Relaxed crystal structures

DyNiC2 (Amm2), relaxed in PBE:
{"group": "Amm2", "cell": {"a": 3.603, "b": 4.512, "c": 6.005}, "sites": [["Dy", "2a", 0, 0, 0], ["Ni", "2b", 0.5, 0, 0.3887], ["C", "4e", 0.5, 0.152, 0.6999]]}

Dy2Ni3B6 (Cmmm), relaxed in PBE:
{"group": "Cmmm", "cell": {"a": 7.722, "b": 8.659, "c": 3.477}, "sites": [["Dy", "4i", 0, 0.2754, 0], ["Ni", "4g", 0.2275, 0, 0], ["Ni", "2d", 0, 0, 0.5], ["B", "4h", 0.3869, 0, 0.5], ["B", "8q", 0.2353, 0.15, 0.5]]}

DyNiO3 (Pnma), relaxed in PBE:
{"group": "Pbnm", "cell": {"a": 5.192, "b": 5.572, "c": 7.441}, "sites": [["Dy", "4c", 0.979, 0.077, 0.25], ["Ni", "4b", 0.5, 0, 0], ["O", "4c", 0.1025, 0.4703, 0.25], ["O", "8d", 0.6938, 0.3042, 0.0512]]}

DyNi4B (P6/mmm), relaxed in PBE:
{"group": "P6/mmm", "cell": {"a": 4.979, "c": 6.955}, "sites": [["Dy", "1a", 0, 0, 0], ["Dy", "1b", 0, 0, 0.5], ["Ni", "2c", "1/3", "2/3", 0], ["Ni", "6i", 0.5, 0, 0.2925], ["B", "2d", "1/3", "2/3", 0.5]]}

DyNiB4 (Cmmm), relaxed in PBE:
{"group": "Cmmm", "cell": {"a": 7.274, "b": 9.308, "c": 3.422}, "sites": [["Dy", "4i", 0, 0.3004, 0], ["Ni", "4g", 0.1769, 0, 0], ["B", "4j", 0, 0.0917, 0.5], ["B", "4h", 0.3728, 0, 0.5], ["B", "8q", 0.2234, 0.155, 0.5]]}

Dy2NiB6 (P4/mbm), relaxed in PBE:
{"group": "P4/mbm", "cell": {"a": 7.339, "c": 3.571}, "sites": [["Dy", "4g", 0.3213, 0.8213, 0], ["Ni", "2a", 0, 0, 0], ["B", "4h", 0.0912, 0.5912, 0.5], ["B", "8j", 0.1703, 0.0395, 0.5]]}

Sc2NiB6 (P4/mbm), no spin, relaxed in PBE:
{"group": "P4/mbm", "cell": {"a": 7.133, "c": 3.369}, "sites": [["Sc", "4g", 0.3232, 0.8232, 0], ["Ni", "2a", 0, 0, 0], ["B", "4h", 0.0879, 0.5879, 0.5], ["B", "8j", 0.1745, 0.0396, 0.5]]}

DyNiB4 (Imma), relaxed in PBE:
{"group": "Imma", "cell": {"a": 5.361, "b": 8.502, "c": 5.418}, "sites": [["Dy", "4a", 0, 0, 0], ["Ni", "4d", 0.25, 0.25, 0.75], ["B", "8i", 0.1621, 0.25, 0.3777], ["B", "8h", 0, 0.099, 0.5241]]}

DyNi4B4 (P42/nmc), relaxed in PBE:
{"group": "P4_2/nmc", "origin": 1, "cell": {"a": 5.048, "c": 7.045}, "sites": [["Dy", "2b", 0, 0, 0.5], ["Ni", "8g", 0, 0.2505, 0.1346], ["B", "8g", 0, 0.329, 0.8398]]}

DyNi4B4 (P42/n), relaxed in PBE:
{"group": "P4_2/n", "origin": 2, "cell": {"a": 7.083, "c": 3.788}, "sites": [["Dy", "2b", 0.25, 0.25, 0.75], ["Ni", "8g", 0.6045, 0.1417, 0.1431], ["B", "8g", 0.5826, 0.0445, 0.6453]]}

DyNi4B4 (R-3m), no spin, relaxed in PBE:
{"group": "R-3m", "cell": {"a": 5.101, "c": 23.921}, "sites": [["Dy", "3a", 0, 0, 0], ["Dy", "3b", 0, 0, 0.5], ["Ni", "6c", 0, 0, 0.3138], ["Ni", "18h", 0.8331, 0.1669, 0.2253], ["B", "6c", 0, 0, 0.1652], ["B", "18h", 0.2186, 0.7814, 0.2743]]}

DyNi4B4 (F-43m), no spin, relaxed in PBE:
{"group": "F-43m", "cell": {"a": 7.119}, "sites": [["Dy", "4b", 0.5, 0.5, 0.5], ["Ni", "16e", 0.1266, 0.1266, 0.1266], ["B", "16e", 0.8396, 0.8396, 0.8396]]}

DyNi4B4 (R-3m), relaxed in PBE:
{"group": "R-3m", "cell": {"a": 5.101, "c": 23.921}, "sites": [["Dy", "3a", 0, 0, 0], ["Dy", "3b", 0, 0, 0.5], ["Ni", "6c", 0, 0, 0.3138], ["Ni", "18h", 0.8331, 0.1669, 0.2253], ["B", "6c", 0, 0, 0.1652], ["B", "18h", 0.2186, 0.7814, 0.2743]]}

DyNi2B6 (Immm), no spin, relaxed in PBE:
{"group": "Immm", "cell": {"a": 6.239, "b": 8.265, "c": 3.161}, "sites": [["Dy", "2a", 0, 0, 0], ["Ni", "4h", 0, 0.3439, 0.5], ["B", "4f", 0.1517, 0.5, 0], ["B", "8n", 0.2373, 0.3051, 0]]}

DyNi4P2 (P42/mnm), relaxed in PBE:
{"group": "P4_2/mnm", "cell": {"a": 7.105, "c": 3.604}, "sites": [["Dy", "2b", 0, 0, 0.5], ["Ni", "8i", 0.3364, 0.9155, 0], ["P", "4f", 0.2204, 0.2204, 0]]}

DyNi2Si2 (I4/mmm), relaxed in PBE:
{"group": "I4/mmm", "cell": {"a": 3.973, "c": 9.512}, "sites": [["Dy", "2a", 0, 0, 0], ["Ni", "4d", 0, 0.5, 0.25], ["Si", "4e", 0, 0, 0.3728]]}
